Relaxed structures from a DFT study of the reaction Ta(NMe2)5 → Ta(NMe2)4* + NMe2* (dissociative adsorption) on bare Ir(111)

They can include metastable forms and reference structures, such as a clean host or a free molecule. Learned potentials proposed many of the starting structures, and made any amorphous part.

A slab (C10H30Ir64N5Ta), relaxed in r2SCAN+rVV10 with the first 32 atoms held:
110
Lattice="10.8437 0 0 -5.4218 9.3909 0 0 0 27.5" pbc="T T F"
Ir 0 1.565 6
Ir 2.711 1.565 6
Ir 5.422 1.565 6
Ir 8.133 1.565 6
Ir -1.355 3.913 6
Ir 1.355 3.913 6
Ir 4.066 3.913 6
Ir 6.777 3.913 6
Ir -2.711 6.261 6
Ir 0 6.261 6
Ir 2.711 6.261 6
Ir 5.422 6.261 6
Ir -4.066 8.608 6
Ir -1.355 8.608 6
Ir 1.355 8.608 6
Ir 4.066 8.608 6
Ir 1.355 0.783 8.213
Ir 4.066 0.783 8.213
Ir 6.777 0.783 8.213
Ir 9.488 0.783 8.213
Ir 0 3.13 8.213
Ir 2.711 3.13 8.213
Ir 5.422 3.13 8.213
Ir 8.133 3.13 8.213
Ir -1.356 5.478 8.213
Ir 1.355 5.478 8.213
Ir 4.066 5.478 8.213
Ir 6.777 5.478 8.213
Ir -2.711 7.826 8.213
Ir 0 7.826 8.213
Ir 2.711 7.826 8.213
Ir 5.422 7.826 8.213
Ir 0 0.012 10.376
Ir -1.35 2.369 10.406
Ir 1.342 2.376 10.414
Ir 4.055 2.352 10.378
Ir 6.786 2.352 10.384
Ir -2.699 4.692 10.399
Ir 2.682 4.69 10.401
Ir 5.418 4.696 10.388
Ir -4.054 7.036 10.387
Ir -1.347 7.026 10.385
Ir 1.34 7.027 10.382
Ir 4.051 7.038 10.371
Ir -2.714 9.389 10.381
Ir -0.002 9.382 10.378
Ir 2.713 9.388 10.38
Ir -0.02 4.686 10.492
Ir 2.732 1.538 12.547
Ir 5.415 1.55 12.548
Ir 8.134 1.538 12.544
Ir 4.076 3.903 12.546
Ir 6.76 3.906 12.547
Ir 2.728 6.28 12.539
Ir 1.346 8.614 12.549
Ir 4.079 8.601 12.547
Ir 0.002 1.535 12.554
Ir -2.717 6.285 12.559
Ir 5.421 6.271 12.551
Ir -4.075 8.602 12.557
Ir -1.341 8.606 12.551
Ir 1.38 3.895 12.746
Ir 0.009 6.259 12.684
Ir -1.388 3.917 12.934
H 6.755 3.476 14.511
H 8.235 1.671 14.685
H 2.456 6.914 14.667
H 3.673 3.682 14.817
H 0.608 1.928 14.884
N 1.554 3.83 14.867
H -1.019 8.221 14.907
N -2.012 3.693 14.985
H 7.298 5.163 14.95
H 2.343 1.873 15.099
H -2.786 8.256 15.114
H 1.646 8.41 15.073
C 7.441 4.109 15.152
H 3.066 5.306 15.186
C 2.876 4.254 15.345
Ta -0.345 5.243 15.329
H -1.015 1.856 15.443
C 8.837 2.283 15.399
C 1.438 2.45 15.358
C 1.982 7.439 15.501
C -1.838 7.957 15.587
N -1.841 6.538 15.898
N 0.891 6.708 16.073
H 7.077 3.87 16.161
H 2.769 7.659 16.241
H 8.341 2.155 16.363
H 1.308 2.438 16.445
H 2.987 4.018 16.408
H -1.726 8.562 16.498
H -3.809 6.661 16.659
C -2.798 6.361 16.974
N -0.177 4.377 17.204
H 0.367 8.418 17.193
H -2.841 5.34 17.331
C 0.582 7.353 17.347
H 8.722 3.598 17.505
H 1.769 5.096 17.59
H -0.269 6.888 17.836
H -2.531 7 17.83
C -1.146 3.626 17.974
C 1.004 4.481 18.048
H 1.445 7.301 18.022
H -0.82 2.587 18.143
H 1.431 3.488 18.259
H -1.275 4.082 18.967
H 0.744 4.916 19.024

A slab (C10H30Ir64N5Ta), relaxed in r2SCAN+rVV10 with the first 32 atoms held:
110
Lattice="10.8437 0 0 -5.4218 9.3909 0 0 0 27.5" pbc="T T F"
Ir 0 1.565 6
Ir 2.711 1.565 6
Ir 5.422 1.565 6
Ir 8.133 1.565 6
Ir -1.355 3.913 6
Ir 1.355 3.913 6
Ir 4.066 3.913 6
Ir 6.777 3.913 6
Ir -2.711 6.261 6
Ir 0 6.261 6
Ir 2.711 6.261 6
Ir 5.422 6.261 6
Ir -4.066 8.608 6
Ir -1.355 8.608 6
Ir 1.355 8.608 6
Ir 4.066 8.608 6
Ir 1.355 0.783 8.213
Ir 4.066 0.783 8.213
Ir 6.777 0.783 8.213
Ir 9.488 0.783 8.213
Ir 0 3.13 8.213
Ir 2.711 3.13 8.213
Ir 5.422 3.13 8.213
Ir 8.133 3.13 8.213
Ir -1.356 5.478 8.213
Ir 1.355 5.478 8.213
Ir 4.066 5.478 8.213
Ir 6.777 5.478 8.213
Ir -2.711 7.826 8.213
Ir 0 7.826 8.213
Ir 2.711 7.826 8.213
Ir 5.422 7.826 8.213
Ir -0.001 0.009 10.379
Ir 2.708 0 10.387
Ir -1.349 2.376 10.414
Ir 1.344 2.376 10.418
Ir 4.055 2.353 10.381
Ir 6.783 2.351 10.379
Ir -2.693 4.696 10.402
Ir 2.684 4.691 10.4
Ir 5.42 4.698 10.384
Ir -4.055 7.039 10.385
Ir -1.345 7.031 10.39
Ir 1.342 7.027 10.384
Ir 4.05 7.039 10.378
Ir -0.002 9.382 10.38
Ir 2.709 9.387 10.381
Ir -0.005 4.695 10.477
Ir 8.119 1.533 12.543
Ir 5.419 1.558 12.549
Ir 4.082 3.905 12.544
Ir 6.75 3.903 12.54
Ir 2.721 6.282 12.545
Ir 1.348 8.599 12.548
Ir 0.001 1.528 12.553
Ir 2.724 1.545 12.553
Ir -2.72 6.292 12.56
Ir 5.422 6.267 12.553
Ir -4.076 8.6 12.562
Ir -1.35 8.605 12.553
Ir 4.078 8.6 12.557
Ir -1.394 3.888 12.737
Ir 0 6.267 12.744
Ir 1.381 3.9 12.753
H 7.031 3.578 14.678
H 1.108 8.395 14.741
N -1.704 3.812 14.848
H 3.74 4.02 14.781
H 8.377 1.84 14.868
H 2.682 2.084 14.886
N 1.615 3.916 14.886
H 7.577 5.26 14.936
H 2.928 5.599 14.949
H -0.827 8.507 14.87
H -0.733 1.932 15.124
H 0.963 1.896 15.185
C 7.778 4.229 15.2
C 2.882 4.554 15.256
H 2.739 8.015 15.312
C 9.179 2.435 15.352
C 1.806 2.547 15.386
Ta -0.243 5.578 15.402
H -2.476 8.771 15.425
C 1.683 8.066 15.616
C -1.522 8.297 15.689
N -1.713 6.872 15.902
N 1.215 6.793 16.136
H -3.804 6.932 16.186
H 7.602 4.064 16.27
H 3.039 4.48 16.338
H 8.983 2.421 16.428
H 1.588 8.855 16.378
H 2.03 2.558 16.459
H -1.127 8.782 16.596
C -2.884 6.738 16.757
H 0.087 2.746 17.06
H 3.068 6.662 17.124
H -2.949 5.755 17.209
N -0.359 4.793 17.305
C 1.996 6.568 17.346
H -2.842 7.479 17.565
C -0.056 3.482 17.837
H 1.818 5.583 17.762
H 1.763 7.326 18.106
H -0.701 6.704 18.153
C -0.621 5.661 18.448
H -0.863 3.13 18.499
H 0.86 3.509 18.452
H -1.547 5.364 18.958
H 0.183 5.579 19.19

A slab (C10H30Ir64N5Ta), relaxed in r2SCAN+rVV10 with the first 32 atoms held:
110
Lattice="10.8437 0 0 -5.4218 9.3909 0 0 0 27.5" pbc="T T F"
Ir 0 1.565 6
Ir 2.711 1.565 6
Ir 5.422 1.565 6
Ir 8.133 1.565 6
Ir -1.355 3.913 6
Ir 1.355 3.913 6
Ir 4.066 3.913 6
Ir 6.777 3.913 6
Ir -2.711 6.261 6
Ir 0 6.261 6
Ir 2.711 6.261 6
Ir 5.422 6.261 6
Ir -4.066 8.608 6
Ir -1.355 8.608 6
Ir 1.355 8.608 6
Ir 4.066 8.608 6
Ir 1.355 0.783 8.213
Ir 4.066 0.783 8.213
Ir 6.777 0.783 8.213
Ir 9.488 0.783 8.213
Ir 0 3.13 8.213
Ir 2.711 3.13 8.213
Ir 5.422 3.13 8.213
Ir 8.133 3.13 8.213
Ir -1.356 5.478 8.213
Ir 1.355 5.478 8.213
Ir 4.066 5.478 8.213
Ir 6.777 5.478 8.213
Ir -2.711 7.826 8.213
Ir 0 7.826 8.213
Ir 2.711 7.826 8.213
Ir 5.422 7.826 8.213
Ir 0.004 0.026 10.406
Ir 2.701 0.021 10.381
Ir 5.412 0.013 10.386
Ir 8.132 0.009 10.378
Ir -1.332 2.347 10.411
Ir 4.043 2.348 10.392
Ir 6.771 2.353 10.385
Ir -2.707 4.692 10.377
Ir 0.014 4.679 10.413
Ir 2.696 4.684 10.394
Ir 5.404 4.689 10.381
Ir -1.363 7.046 10.377
Ir 1.35 7.035 10.382
Ir 4.064 7.047 10.385
Ir -4.067 7.058 10.372
Ir 1.345 2.363 10.486
Ir 8.102 1.563 12.54
Ir 4.092 3.914 12.547
Ir -2.717 6.256 12.55
Ir -0.02 6.277 12.548
Ir 2.711 6.282 12.541
Ir 5.43 6.258 12.548
Ir -4.058 8.584 12.544
Ir -1.351 8.61 12.548
Ir 1.343 8.617 12.55
Ir 4.05 8.603 12.541
Ir 5.414 1.57 12.582
Ir -1.382 3.931 12.554
Ir 6.781 3.936 12.556
Ir 2.703 1.545 12.663
Ir -0.035 1.552 12.782
Ir 1.373 3.932 12.902
H 5.412 2.002 14.447
H 2.458 6.372 14.54
H -3.543 8.388 14.683
H 0.17 6.077 14.811
H 3.846 9.126 14.826
N -0.302 1.427 14.908
H -1.434 3.232 14.902
H 3.613 5.021 14.894
H 8.455 1.774 15.048
N 1.559 4.484 14.971
C 2.647 5.438 15.149
H 4.416 0.697 15.173
H 5.545 8.74 15.151
C 10.188 0.068 15.35
Ta 1.816 2.245 15.298
C 4.834 1.668 15.412
C 9.404 2.244 15.359
H -0.521 4.576 15.445
C 0.363 5.195 15.456
H -2.025 8.144 15.515
C -3.063 8.49 15.662
N 3.868 2.63 15.779
H 5.66 1.575 16.13
H 5.27 4.188 16.124
N 2.309 0.45 16.163
H 2.667 5.838 16.172
H -3.554 7.781 16.349
H 9.949 0.066 16.419
H 9.411 2.341 16.449
H 0.523 5.578 16.465
C 4.495 3.611 16.652
H 3.778 4.308 17.066
N 1.125 2.736 17.194
H 4.038 0.112 17.325
C 2.994 0.429 17.451
H 4.985 3.104 17.495
H 1.927 4.675 17.476
H 0.367 0.81 17.61
H 2.994 1.407 17.923
C 1.405 3.895 18.015
C 0.443 1.791 18.066
H -2.899 9.095 18.128
H -0.566 2.145 18.322
H 0.484 4.328 18.435
H 2.039 3.611 18.871
H 0.979 1.681 19.019

A slab (C10H30Ir64N5Ta), relaxed in r2SCAN+rVV10 with the first 32 atoms held:
110
Lattice="10.8437 0 0 -5.4218 9.3909 0 0 0 27.5" pbc="T T F"
Ir 0 1.565 6
Ir 2.711 1.565 6
Ir 5.422 1.565 6
Ir 8.133 1.565 6
Ir -1.356 3.913 6
Ir 1.356 3.913 6
Ir 4.066 3.913 6
Ir 6.777 3.913 6
Ir -2.711 6.261 6
Ir 0 6.261 6
Ir 2.711 6.261 6
Ir 5.422 6.261 6
Ir -4.066 8.608 6
Ir -1.356 8.608 6
Ir 1.356 8.608 6
Ir 4.066 8.608 6
Ir 1.356 0.783 8.214
Ir 4.066 0.783 8.214
Ir 6.777 0.783 8.214
Ir 9.488 0.783 8.214
Ir 0 3.13 8.214
Ir 2.711 3.13 8.214
Ir 5.422 3.13 8.214
Ir 8.133 3.13 8.214
Ir -1.356 5.478 8.214
Ir 1.356 5.478 8.214
Ir 4.066 5.478 8.214
Ir 6.777 5.478 8.214
Ir -2.711 7.826 8.214
Ir 0 7.826 8.214
Ir 2.711 7.826 8.214
Ir 5.422 7.826 8.214
Ir 2.709 0.004 10.387
Ir 5.419 0.001 10.389
Ir 8.133 0 10.402
Ir 10.839 -0.001 10.4
Ir -1.356 2.348 10.394
Ir 6.775 2.348 10.391
Ir 1.353 2.353 10.403
Ir 4.062 2.35 10.394
Ir -2.713 4.698 10.388
Ir -0.002 4.694 10.4
Ir 2.704 4.695 10.401
Ir 5.42 4.695 10.385
Ir -1.359 7.046 10.387
Ir 1.354 7.044 10.391
Ir 4.063 7.047 10.397
Ir 6.774 7.046 10.391
Ir -0.002 1.565 12.569
Ir 2.719 1.554 12.573
Ir 5.424 1.565 12.574
Ir 8.13 1.573 12.572
Ir -1.365 3.912 12.568
Ir 1.361 3.912 12.605
Ir 4.075 3.91 12.566
Ir 6.782 3.911 12.564
Ir -2.71 6.259 12.572
Ir -0.005 6.27 12.562
Ir 2.71 6.261 12.567
Ir 5.431 6.255 12.56
Ir -4.056 8.606 12.569
Ir -1.357 8.609 12.566
Ir 1.349 8.608 12.567
Ir 4.066 8.607 12.603
H 1.438 3.907 14.515
H 3.982 8.573 14.571
H 4.37 4.158 15.294
H 5.877 5.07 15.299
H -0.435 7.325 15.346
H 4.982 7.308 15.347
H 0.434 5.129 15.364
H 1.065 8.249 15.358
C 0.992 4.219 15.56
C 4.433 8.215 15.585
H 0.322 3.374 15.771
H 5.118 9.038 15.835
C 5.149 4.556 15.946
H 2.944 2.535 15.967
C 0.289 7.835 16.002
H 7.896 0.481 16.095
H 5.681 3.712 16.412
N 2.033 4.376 16.49
N 3.406 8.018 16.533
H -0.251 8.665 16.482
C 2.59 3.079 16.854
N 4.599 5.457 16.934
H -0.922 5.754 17.047
H 6.368 6.624 17
N 0.847 6.923 16.978
C 2.852 9.298 16.954
Ta 2.727 6.192 17.21
H 1.817 2.461 17.33
H 9.052 0.514 17.435
H 3.425 3.19 17.543
C 5.688 6.084 17.673
C -0.235 6.287 17.719
H 2.033 9.156 17.657
H 6.286 5.323 18.193
H -0.828 7.042 18.254
H 0.152 5.573 18.447
H 5.309 6.791 18.413
N 2.731 6.166 19.189
H 4.033 4.525 19.366
H 1.431 7.801 19.426
C 3.468 5.209 19.996
C 2.021 7.114 20.03
H 2.784 4.62 20.622
H 2.724 7.698 20.638
H 4.171 5.721 20.667
H 1.344 6.592 20.721

A slab (C10H30Ir64N5Ta), relaxed in r2SCAN+rVV10 with the first 32 atoms held:
110
Lattice="10.8437 0 0 -5.4218 9.3909 0 0 0 27.5" pbc="T T F"
Ir 0 1.565 6
Ir 2.711 1.565 6
Ir 5.422 1.565 6
Ir 8.133 1.565 6
Ir -1.355 3.913 6
Ir 1.355 3.913 6
Ir 4.066 3.913 6
Ir 6.777 3.913 6
Ir -2.711 6.261 6
Ir 0 6.261 6
Ir 2.711 6.261 6
Ir 5.422 6.261 6
Ir -4.066 8.608 6
Ir -1.355 8.608 6
Ir 1.355 8.608 6
Ir 4.066 8.608 6
Ir 1.355 0.783 8.213
Ir 4.066 0.783 8.213
Ir 6.777 0.783 8.213
Ir 9.488 0.783 8.213
Ir 0 3.13 8.213
Ir 2.711 3.13 8.213
Ir 5.422 3.13 8.213
Ir 8.133 3.13 8.213
Ir -1.356 5.478 8.213
Ir 1.355 5.478 8.213
Ir 4.066 5.478 8.213
Ir 6.777 5.478 8.213
Ir -2.711 7.826 8.213
Ir 0 7.826 8.213
Ir 2.711 7.826 8.213
Ir 5.422 7.826 8.213
Ir 0 0.011 10.368
Ir 2.716 0.022 10.39
Ir 5.412 0.017 10.391
Ir 8.13 0.017 10.367
Ir 1.372 2.348 10.409
Ir 6.753 2.35 10.417
Ir -1.357 2.373 10.401
Ir -2.693 4.675 10.412
Ir -0.004 4.684 10.385
Ir 2.721 4.679 10.404
Ir 5.415 4.675 10.406
Ir -1.361 7.045 10.362
Ir 1.352 7.041 10.365
Ir 4.069 7.038 10.365
Ir 6.776 7.036 10.358
Ir 4.063 2.346 10.512
Ir -0.022 1.562 12.537
Ir 8.153 1.556 12.545
Ir 1.348 3.93 12.544
Ir -2.729 6.283 12.542
Ir 0.02 6.294 12.521
Ir 2.717 6.294 12.533
Ir 5.427 6.292 12.533
Ir -4.093 8.592 12.524
Ir -1.363 8.575 12.527
Ir 1.393 8.595 12.527
Ir 6.809 3.925 12.567
Ir 4.067 8.61 12.554
Ir 2.654 1.523 12.846
Ir 5.469 1.504 12.784
Ir -1.351 3.983 12.802
Ir 4.069 3.983 12.799
H 0.018 6.186 14.618
N -0.925 4.294 14.761
N 5.734 1.162 14.921
H 0.166 1.298 14.941
N 4.061 4.376 14.947
H 5.158 6.172 14.948
N 2.253 1.202 14.98
H 7.81 1.256 14.961
Ta 4.019 2.296 14.965
H -2.368 8.622 15.012
H -0.537 8.608 15.013
H -4.119 8.718 15.042
H 1.946 4.489 15.136
H 7.01 2.812 15.152
H 0.943 2.861 15.164
H 6.149 4.73 15.163
C -0.718 5.626 15.247
H 2.78 6.033 15.203
H -1.645 6.233 15.253
H 1.199 8.676 15.255
C 1.006 1.812 15.437
C 6.954 1.765 15.435
C 5.192 5.18 15.432
C -3.198 9.188 15.421
H 9.283 2.46 15.515
C 2.843 4.98 15.515
C 0.255 9.191 15.477
C -1.454 3.492 15.83
H 8.413 3.864 16.185
H -0.302 5.604 16.268
H 7.025 1.643 16.522
H 0.882 1.695 16.517
H 5.117 5.321 16.515
H -3.194 9.124 16.514
H 2.878 4.912 16.609
H 0.106 9.252 16.563
H -0.778 3.529 16.699
N 3.982 2.288 17.039
H 5.808 3.379 17.073
H 2.257 1.223 17.641
C 5.063 2.959 17.745
C 3.104 1.752 18.056
H 5.586 2.264 18.42
H 4.681 3.781 18.371
H 3.642 1.054 18.717
H 2.711 2.554 18.701

A slab (C10H30Ir64N5Ta), relaxed in r2SCAN+rVV10 with the first 32 atoms held:
110
Lattice="10.8437 0 0 -5.4218 9.3909 0 0 0 27.5" pbc="T T F"
Ir 0 1.565 6
Ir 2.711 1.565 6
Ir 5.422 1.565 6
Ir 8.133 1.565 6
Ir -1.356 3.913 6
Ir 1.356 3.913 6
Ir 4.066 3.913 6
Ir 6.777 3.913 6
Ir -2.711 6.261 6
Ir 0 6.261 6
Ir 2.711 6.261 6
Ir 5.422 6.261 6
Ir -4.066 8.608 6
Ir -1.356 8.608 6
Ir 1.356 8.608 6
Ir 4.066 8.608 6
Ir 1.356 0.783 8.214
Ir 4.066 0.783 8.214
Ir 6.777 0.783 8.214
Ir 9.488 0.783 8.214
Ir 0 3.13 8.214
Ir 2.711 3.13 8.214
Ir 5.422 3.13 8.214
Ir 8.133 3.13 8.214
Ir -1.356 5.478 8.214
Ir 1.356 5.478 8.214
Ir 4.066 5.478 8.214
Ir 6.777 5.478 8.214
Ir -2.711 7.826 8.214
Ir 0 7.826 8.214
Ir 2.711 7.826 8.214
Ir 5.422 7.826 8.214
Ir -0.002 0.01 10.389
Ir 2.71 0.029 10.413
Ir 1.37 2.341 10.411
Ir -1.341 2.372 10.409
Ir 4.055 2.354 10.395
Ir 6.78 2.353 10.376
Ir -2.688 4.684 10.401
Ir 0.006 4.695 10.433
Ir 2.695 4.696 10.422
Ir 5.411 4.695 10.389
Ir -4.067 7.043 10.382
Ir -1.367 7.038 10.356
Ir 1.356 7.024 10.41
Ir 4.036 7.028 10.414
Ir -0.002 9.387 10.37
Ir 2.71 9.386 10.381
Ir 5.456 1.553 12.538
Ir -2.722 6.27 12.539
Ir -1.332 8.583 12.523
Ir 1.352 8.624 12.55
Ir 0.008 1.548 12.556
Ir 8.129 1.561 12.553
Ir 4.085 3.913 12.562
Ir 6.77 3.901 12.551
Ir -0.028 6.297 12.631
Ir 5.436 6.253 12.557
Ir -4.084 8.577 12.551
Ir 4.076 8.622 12.556
Ir -1.362 3.913 12.722
Ir 1.38 3.893 12.682
Ir 2.73 6.274 12.745
Ir 2.723 1.533 12.761
N 2.987 1.172 14.676
N -1.262 3.993 14.845
H -1.684 7.372 14.808
H 5.089 1.016 14.889
Ta 0.704 5.204 14.938
N 2.685 6.291 14.889
H -3.539 8.774 14.871
H -2.653 5.585 15.022
H 3.589 8.199 15.037
H 8.794 2.044 15.124
H -0.281 2.139 15.059
H 3.986 4.631 15.099
H 1.813 8.217 15.098
H 4.429 2.599 15.235
H 4.775 6.203 15.218
C 4.213 1.531 15.342
H 7.504 3.978 15.257
C 2.046 0.354 15.392
H 1.059 0.822 15.436
C -1.177 2.646 15.422
C -2.454 4.603 15.447
C 2.702 7.666 15.414
C 3.864 5.644 15.481
H 2.541 3.192 15.661
C -1.245 7.545 15.791
H -0.912 8.585 15.831
N -0.137 6.661 16.05
H 2.391 0.147 16.409
H 4.173 1.281 16.408
H -1.148 2.705 16.514
H -2.313 4.701 16.532
H 2.759 7.645 16.507
H 3.761 5.622 16.574
H -2.028 7.414 16.554
C 2.143 3.291 16.67
N 1.046 4.225 16.676
H 1.804 2.297 16.984
H 2.956 3.597 17.346
C 0.401 7.061 17.349
H 0.682 8.122 17.322
H 1.276 6.481 17.628
C 0.342 4.159 17.936
H -0.572 4.748 17.912
H -0.361 6.954 18.133
H 0.078 3.12 18.177
H 0.969 4.522 18.764
